Relaxed structures: R32 Ni3S2(10-11) on Fm-3m Ni(100)

2 cells of Ni3S2(10-11) on 5 of Ni(100), with [10-1-2] along [01-3]; the film is strained by −3.1% and −4.0% in the plane and +3.9% along its normal. The learned potential PET-MAD placed the film on the substrate, for up to three pairs of terminations. DFT then relaxed up to 6 Å on each side of the interface, with the rest of the substrate held and the rest of the film rigid, and the same atoms of each slab alone.

The interface (53 Ni and 12 S atoms), relaxed in r2SCAN+rVV10:
65
Lattice="2.4529 4.9059 0 -4.9059 2.4529 0 0 0 35.84" pbc="T T F"
Ni 0 0 6.513
Ni -2.453 2.453 6.513
Ni 0 2.453 6.513
Ni -2.453 4.906 6.513
Ni 0 4.906 6.513
Ni -1.226 1.226 8.248
Ni -3.679 3.679 8.248
Ni -1.226 3.679 8.248
Ni 1.227 3.679 8.248
Ni -1.226 6.132 8.248
Ni 0 0 9.982
Ni -2.453 2.453 9.982
Ni 0 2.453 9.982
Ni -2.453 4.906 9.982
Ni 0 4.906 9.982
Ni -1.226 1.226 11.716
Ni -3.679 3.679 11.716
Ni -1.226 3.679 11.716
Ni 1.227 3.679 11.716
Ni -1.226 6.132 11.716
Ni 0.002 0.008 13.447
Ni -2.449 2.449 13.448
Ni -0.001 2.454 13.448
Ni 0.002 4.91 13.448
Ni -2.447 4.91 13.453
Ni -1.234 1.235 15.189
Ni -3.664 3.677 15.164
Ni -1.23 3.672 15.179
Ni 1.227 3.702 15.154
Ni -1.203 6.141 15.192
Ni 0.05 2.481 16.848
Ni -2.456 4.906 16.798
Ni -4.903 2.453 16.882
Ni 0.037 4.931 16.972
Ni -2.435 2.447 17.055
S -0.13 3.557 18.745
Ni -0.706 1.402 18.811
S -3.873 2.524 18.782
Ni -1.44 5.3 18.884
Ni -2.062 3.125 19.804
Ni 1.638 4.185 19.879
S -1.416 1.13 20.951
Ni 0.104 2.671 20.952
S -2.605 4.858 20.968
Ni -1.074 6.437 21.008
Ni -0.515 1.447 23.007
S -3.872 2.381 23.026
S -0.189 3.587 22.995
Ni -1.739 5.126 23.012
Ni -2.074 2.986 24.071
Ni 1.606 4.213 24.071
S -1.436 1.11 25.122
Ni 0.094 2.659 25.137
S -2.663 4.789 25.122
Ni -1.132 6.339 25.137
Ni -0.569 1.362 27.141
Ni -1.796 5.041 27.141
S -3.896 2.302 27.177
S -0.217 3.528 27.177
Ni -2.082 2.938 28.26
Ni 1.598 4.164 28.26
Ni 0.144 2.525 29.183
Ni -1.083 6.205 29.183
S -1.419 1.085 29.339
S -2.645 4.764 29.339

The strained slab of R32 Ni3S2(10-11) alone (18 Ni and 12 S atoms), relaxed in r2SCAN+rVV10:
30
Lattice="2.4529 4.9059 0 -4.9059 2.4529 0 0 0 24" pbc="T T F"
S -3.853 2.344 6.699
S -0.174 3.57 6.699
Ni -0.367 1.466 6.897
Ni -1.594 5.146 6.897
Ni -2.056 2.989 7.809
Ni 1.624 4.215 7.809
S -1.409 1.134 8.883
Ni 0.118 2.714 8.938
S -2.636 4.813 8.883
Ni -1.108 6.393 8.938
Ni -0.517 1.429 10.934
S -3.872 2.355 10.949
S -0.192 3.582 10.949
Ni -1.743 5.108 10.934
Ni -2.076 2.968 12.001
Ni 1.603 4.195 12.001
S -1.438 1.092 13.052
Ni 0.092 2.642 13.067
S -2.665 4.771 13.052
Ni -1.134 6.321 13.067
Ni -0.571 1.344 15.071
S -3.898 2.284 15.107
S -0.219 3.51 15.107
Ni -1.798 5.023 15.071
Ni -2.084 2.92 16.19
Ni 1.596 4.146 16.19
Ni 0.142 2.507 17.113
Ni -1.085 6.187 17.113
S -1.421 1.067 17.269
S -2.647 4.746 17.269
